Relaxed surfaces of WBe2 (I4/mmm)

Miller indices refer to the conventional cell with roughly a = 2.8 Å, c = 8.4 Å. A slab's termination, or an adsorbate's site, needn't be the most stable one. Unless it was free, the lattice is the bulk crystal's, which may come from another functional.

A (001) slab (8 Be and 4 W atoms), relaxed in r2SCAN:
12
Lattice="2.6822 0 0 0 2.6822 0 0 0 31.6288" pbc="T T F"
Be 0 0 7.478
W 1.341 1.341 9.098
Be 0 0 10.809
Be 1.341 1.341 11.863
W 0 0 13.578
Be 1.341 1.341 15.277
Be 0 0 16.351
W 1.341 1.341 18.051
Be 0 0 19.766
Be 1.341 1.341 20.819
W 0 0 22.531
Be 1.341 1.341 24.151
